Relaxed crystal structures

LuNbO4 (P2/c), relaxed in r2SCAN:
{"group": "P2/c", "cell": {"a": 5.05, "b": 5.358, "c": 5.246, "beta": 95.29}, "sites": [["Lu", "2e", 0, 0.7592, 0.25], ["Nb", "2f", 0.5, 0.2912, 0.25], ["O", "4g", 0.2605, 0.4402, 0.4799], ["O", "4g", 0.2503, 0.0744, 0.0891]]}

LuHfNbO6 (P312), relaxed in r2SCAN:
{"group": "P312", "cell": {"a": 5.316, "c": 4.698}, "sites": [["Lu", "1a", 0, 0, 0], ["Hf", "1d", "1/3", "2/3", 0.5], ["Nb", "1f", "2/3", "1/3", 0.5], ["O", "6l", 0.3567, 0.0119, 0.2712]]}

LuHfNbO6 (Cm), relaxed in r2SCAN:
{"group": "Im", "cell": {"a": 11.471, "b": 3.418, "c": 5.373, "beta": 96.94}, "sites": [["Nb", "2a", 0, 0, 0], ["Lu", "2a", 0.3453, 0, -0.0609], ["Hf", "2a", 0.7001, 0, -0.0968], ["O", "2a", 0.1694, 0, 0.1163], ["O", "2a", 0.1949, 0, 0.6107], ["O", "2a", 0.5122, 0, 0.3231], ["O", "2a", 0.5231, 0, 0.7882], ["O", "2a", 0.8624, 0, 0.1755], ["O", "2a", 0.8495, 0, 0.7061]]}

LuHfNbO6 (P312), relaxed in r2SCAN:
{"group": "P312", "cell": {"a": 5.34, "c": 4.465}, "sites": [["Nb", "1a", 0, 0, 0], ["Lu", "1d", "1/3", "2/3", 0.5], ["Hf", "1f", "2/3", "1/3", 0.5], ["O", "6l", 0.3221, 0.0169, 0.2502]]}
